Relaxed structures: R-3m YOF(0001) on Cmce P(010)

7 cells of YOF(0001) on 6 of P(010), with [10-10] along [100]; the film is strained by +1.5% and +0.2% in the plane and −0.8% along its normal. The learned potential PET-MAD placed the film on the substrate, for up to three pairs of terminations. DFT then relaxed up to 6 Å on each side of the interface, with the rest of the substrate held and the rest of the film rigid, and the same atoms of each slab alone.

The strained slab of R-3m YOF(0001) alone (42 F, 42 O and 42 Y atoms), relaxed in r2SCAN+rVV10:
126
Lattice="-6.5743 0 0 -3.2871 -13.451 0 0 0 30.72" pbc="T T F"
F -4.255 -12.009 6.699
F -7.541 -10.087 6.699
F -4.253 -8.167 6.699
F -7.541 -6.244 6.699
F -4.254 -4.323 6.699
F -0.967 -2.402 6.698
F -4.254 -0.478 6.699
Y -6.433 -12.01 7.743
Y -3.146 -10.087 7.744
Y -6.433 -8.167 7.744
Y -3.146 -6.244 7.744
Y -6.433 -4.323 7.744
Y -3.145 -2.402 7.744
Y -6.433 -0.48 7.744
O -8.633 -12.009 8.298
O -5.346 -10.088 8.298
O -2.058 -8.166 8.298
O -5.346 -6.245 8.298
O -2.058 -4.323 8.298
O -5.345 -2.401 8.297
O -2.059 -0.48 8.298
O -6.427 -12.009 9.981
O -3.14 -10.087 9.981
O -6.427 -8.166 9.981
O -3.14 -6.244 9.981
O -6.427 -4.323 9.98
O -3.14 -2.401 9.981
O -6.427 -0.48 9.981
Y -8.625 -12.009 10.533
Y -5.338 -10.087 10.533
Y -2.051 -8.165 10.533
Y -5.338 -6.244 10.533
Y -2.051 -4.322 10.533
Y -5.338 -2.401 10.533
Y -2.051 -0.479 10.533
F -4.237 -12.008 11.568
F -7.524 -10.087 11.568
F -4.237 -8.165 11.568
F -7.525 -6.244 11.568
F -4.237 -4.322 11.568
F -0.951 -2.401 11.568
F -4.237 -0.479 11.568
F -8.606 -12.01 12.937
F -5.319 -10.088 12.937
F -2.032 -8.167 12.937
F -5.319 -6.245 12.937
F -2.032 -4.324 12.937
F -5.319 -2.402 12.937
F -2.032 -0.48 12.937
Y -4.224 -12.01 13.97
Y -7.511 -10.088 13.97
Y -4.224 -8.167 13.97
Y -7.511 -6.245 13.97
Y -4.224 -4.324 13.97
Y -0.937 -2.402 13.97
Y -4.224 -0.481 13.97
O -6.421 -12.01 14.514
O -3.134 -10.089 14.514
O -6.421 -8.167 14.514
O -3.134 -6.246 14.514
O -6.421 -4.324 14.514
O -3.134 -2.403 14.514
O -6.421 -0.481 14.514
O -4.223 -12.01 16.23
O -7.51 -10.088 16.23
O -4.223 -8.167 16.23
O -7.51 -6.245 16.23
O -4.223 -4.324 16.23
O -0.936 -2.402 16.23
O -4.223 -0.481 16.23
Y -6.419 -12.01 16.774
Y -3.132 -10.088 16.774
Y -6.419 -8.167 16.774
Y -3.132 -6.245 16.774
Y -6.419 -4.324 16.774
Y -3.132 -2.402 16.774
Y -6.419 -0.481 16.774
F -8.612 -12.01 17.807
F -5.325 -10.089 17.807
F -2.038 -8.167 17.807
F -5.325 -6.245 17.807
F -2.038 -4.324 17.807
F -5.325 -2.402 17.807
F -2.038 -0.481 17.807
F -6.415 -12.01 19.167
F -3.128 -10.088 19.167
F -6.415 -8.167 19.167
F -3.128 -6.245 19.167
F -6.415 -4.324 19.167
F -3.128 -2.402 19.167
F -6.415 -0.48 19.167
Y -8.6 -12.01 20.212
Y -5.313 -10.088 20.212
Y -2.026 -8.167 20.212
Y -5.313 -6.245 20.212
Y -2.026 -4.324 20.212
Y -5.313 -2.402 20.212
Y -2.026 -0.48 20.212
O -4.223 -12.01 20.763
O -7.511 -10.089 20.763
O -4.223 -8.167 20.763
O -7.511 -6.245 20.763
O -4.223 -4.324 20.763
O -0.936 -2.402 20.763
O -4.223 -0.481 20.763
O -8.591 -12.01 22.445
O -5.304 -10.089 22.445
O -2.017 -8.167 22.445
O -5.304 -6.246 22.445
O -2.017 -4.324 22.445
O -5.304 -2.402 22.445
O -2.017 -0.481 22.445
Y -4.216 -12.011 23.005
Y -7.503 -10.089 23.005
Y -4.216 -8.168 23.005
Y -7.503 -6.246 23.005
Y -4.216 -4.325 23.005
Y -0.929 -2.403 23.005
Y -4.216 -0.481 23.005
F -6.395 -12.006 24.047
F -3.108 -10.085 24.047
F -6.395 -8.163 24.047
F -3.108 -6.242 24.047
F -6.395 -4.32 24.047
F -3.108 -2.398 24.047
F -6.395 -0.477 24.047
